Relaxed structures: Fm-3m Ag(100) on Pnnm RuAs2(101)

9 cells of Ag(100) on 2 of RuAs2(101), with [01-1] along [1-1-1]; the film is strained by +1.2% and +1.1% in the plane and −1.7% along its normal. The learned potential PET-MAD placed the film on the substrate, for up to three pairs of terminations. DFT then relaxed up to 6 Å on each side of the interface, with the rest of the substrate held and the rest of the film rigid, and the same atoms of each slab alone.

The interface (Ag54As72Ru36), relaxed in r2SCAN+rVV10:
162
Lattice="6.1928 6.1973 0 -6.1928 6.1973 0 0 0 48" pbc="T T F"
As 0.852 1.484 7.097
As -3.947 4.581 7.089
As 2.245 4.581 7.089
As 0.852 7.682 7.097
Ru 0.07 5.446 7.564
Ru -3.165 8.543 7.567
Ru 3.028 8.543 7.567
Ru 0.07 11.643 7.564
As -0.841 3.191 7.677
As -2.25 6.291 7.676
As 3.943 6.291 7.676
As -0.841 9.389 7.677
As 2.267 3.123 9.659
As -5.362 6.218 9.658
As 0.831 6.218 9.658
As 2.267 9.321 9.659
Ru -0.011 3.924 10.086
Ru -3.084 7.022 10.083
Ru 3.109 7.022 10.083
Ru -0.011 10.121 10.086
As -0.84 1.666 10.488
As -2.253 4.767 10.489
As 3.94 4.767 10.489
As -0.84 7.863 10.488
As 0.827 4.756 12.235
As -3.923 7.855 12.235
As 2.269 7.855 12.235
As 0.827 10.954 12.235
Ru 0 2.468 12.682
Ru -3.096 5.566 12.682
Ru 3.096 5.566 12.682
Ru 0 8.665 12.682
As -2.269 3.278 13.128
As -0.827 6.377 13.128
As 5.366 6.377 13.128
As -2.269 9.475 13.128
As 0.827 3.312 14.855
As -3.923 6.411 14.855
As 2.269 6.411 14.855
As 0.827 9.509 14.855
Ru 0 1.024 15.302
Ru -3.096 4.122 15.302
Ru 3.096 4.122 15.302
Ru 0 7.221 15.302
As -0.827 4.932 15.748
As -2.269 8.031 15.748
As 3.923 8.031 15.748
As -0.827 11.13 15.748
As 0.827 1.868 17.475
As -3.923 4.966 17.475
As 2.269 4.967 17.475
As 0.827 8.065 17.475
Ru 0 5.777 17.922
Ru -3.096 8.875 17.922
Ru 3.096 8.875 17.922
Ru 0 11.974 17.922
As -0.827 3.488 18.368
As -2.269 6.587 18.368
As 3.923 6.587 18.368
As -0.827 9.685 18.368
As 2.269 3.522 20.095
As -5.366 6.621 20.095
As 0.827 6.621 20.095
As 2.269 9.72 20.095
Ru 0 4.333 20.542
Ru -3.096 7.431 20.542
Ru 3.096 7.431 20.542
Ru 0 10.53 20.542
As -0.827 2.044 20.988
As -2.269 5.143 20.988
As 3.923 5.143 20.988
As -0.827 8.241 20.988
As 0.827 5.177 22.715
As -3.923 8.275 22.715
As 2.269 8.275 22.715
As 0.827 11.374 22.715
Ru 0 2.888 23.162
Ru -3.096 5.987 23.162
Ru 3.096 5.987 23.162
Ru 0 9.086 23.162
As -2.269 3.699 23.608
As -0.827 6.797 23.608
As 5.366 6.797 23.608
As -2.269 9.896 23.608
As 0.831 3.717 25.345
As -3.921 6.809 25.338
As 2.267 6.814 25.339
As 0.842 9.906 25.331
Ru 0.023 1.443 25.751
Ru -3.099 4.539 25.782
Ru 3.084 4.544 25.773
Ru 0.011 7.636 25.8
As -0.828 11.541 26.142
As -0.827 5.352 26.224
As -2.265 8.448 26.186
As 3.941 8.444 26.165
As 0.878 2.149 28.046
As -3.949 5.247 28.079
As 2.218 5.236 28.08
As 0.897 8.341 28.091
Ru -0.032 12.316 28.246
Ru -3.036 9.224 28.319
Ru 3.171 9.195 28.313
Ru -0.048 6.107 28.403
As -0.825 3.828 28.729
As 3.953 6.936 28.671
As -2.299 6.967 28.741
As -0.793 10.072 28.676
Ag -3.898 4.039 30.818
Ag 2.31 6.078 30.824
Ag -3.901 8.021 30.821
Ag 0.293 8.079 30.791
Ag -1.8 2.009 30.913
Ag 0.413 4.013 30.982
Ag -5.998 6.011 30.969
Ag -1.665 5.957 31.003
Ag -1.904 10.124 30.972
Ag 0.281 1.898 32.883
Ag 2.359 3.948 32.939
Ag -1.776 3.961 32.93
Ag -3.847 6.022 32.87
Ag 0.338 6.071 32.931
Ag 4.347 6.064 32.895
Ag -1.793 8.072 32.893
Ag 2.336 8.145 32.855
Ag 0.249 10.132 32.869
Ag -1.788 1.907 34.9
Ag -3.863 3.97 34.899
Ag 0.289 3.972 34.908
Ag -5.92 6.021 34.875
Ag -1.774 6.032 34.895
Ag 2.348 6.054 34.922
Ag -3.85 8.08 34.909
Ag 0.285 8.11 34.91
Ag -1.78 10.164 34.896
Ag 0.281 1.903 36.921
Ag -1.783 3.969 36.921
Ag 2.345 3.969 36.921
Ag -3.848 6.035 36.921
Ag 0.281 6.035 36.921
Ag 4.41 6.035 36.921
Ag -1.783 8.1 36.921
Ag 2.345 8.1 36.921
Ag 0.281 10.166 36.921
Ag -1.787 1.901 38.939
Ag -3.852 3.967 38.939
Ag 0.277 3.967 38.939
Ag -5.916 6.033 38.939
Ag -1.787 6.033 38.939
Ag 2.341 6.033 38.939
Ag -3.852 8.099 38.939
Ag 0.277 8.099 38.939
Ag -1.787 10.164 38.939
Ag 0.276 1.903 40.91
Ag -1.788 3.969 40.91
Ag 2.341 3.969 40.91
Ag -3.852 6.035 40.91
Ag 0.276 6.035 40.91
Ag 4.405 6.035 40.91
Ag -1.788 8.1 40.91
Ag 2.341 8.1 40.91
Ag 0.276 10.166 40.91

The strained slab of Fm-3m Ag(100) alone (Ag54), relaxed in r2SCAN+rVV10:
54
Lattice="6.1928 6.1973 0 -6.1928 6.1973 0 0 0 23.04" pbc="T T F"
Ag -1.764 1.901 6.522
Ag -3.828 3.967 6.522
Ag 0.3 3.967 6.522
Ag -5.893 6.033 6.522
Ag -1.764 6.033 6.522
Ag 2.364 6.033 6.522
Ag -3.828 8.099 6.522
Ag 0.3 8.099 6.522
Ag -1.764 10.164 6.522
Ag 0.3 1.901 8.481
Ag -1.764 3.967 8.481
Ag 2.365 3.967 8.481
Ag -3.828 6.032 8.481
Ag 0.3 6.032 8.481
Ag 4.429 6.033 8.481
Ag -1.764 8.098 8.481
Ag 2.365 8.098 8.481
Ag 0.3 10.164 8.481
Ag -1.763 1.901 10.491
Ag -3.827 3.966 10.491
Ag 0.301 3.966 10.491
Ag -5.892 6.032 10.491
Ag -1.763 6.032 10.491
Ag 2.365 6.032 10.491
Ag -3.827 8.098 10.491
Ag 0.301 8.098 10.491
Ag -1.763 10.164 10.491
Ag 0.302 1.9 12.525
Ag -1.762 3.966 12.525
Ag 2.366 3.966 12.525
Ag -3.826 6.032 12.525
Ag 0.302 6.032 12.525
Ag 4.431 6.032 12.525
Ag -1.762 8.098 12.525
Ag 2.366 8.098 12.525
Ag 0.302 10.163 12.525
Ag -1.766 1.898 14.543
Ag -3.83 3.964 14.543
Ag 0.298 3.964 14.543
Ag -5.894 6.03 14.543
Ag -1.766 6.03 14.543
Ag 2.363 6.03 14.543
Ag -3.83 8.096 14.543
Ag 0.298 8.096 14.543
Ag -1.766 10.162 14.543
Ag 0.298 1.9 16.514
Ag -1.767 3.966 16.514
Ag 2.362 3.966 16.514
Ag -3.831 6.032 16.514
Ag 0.298 6.032 16.514
Ag 4.426 6.032 16.514
Ag -1.767 8.097 16.514
Ag 2.362 8.097 16.514
Ag 0.298 10.163 16.514
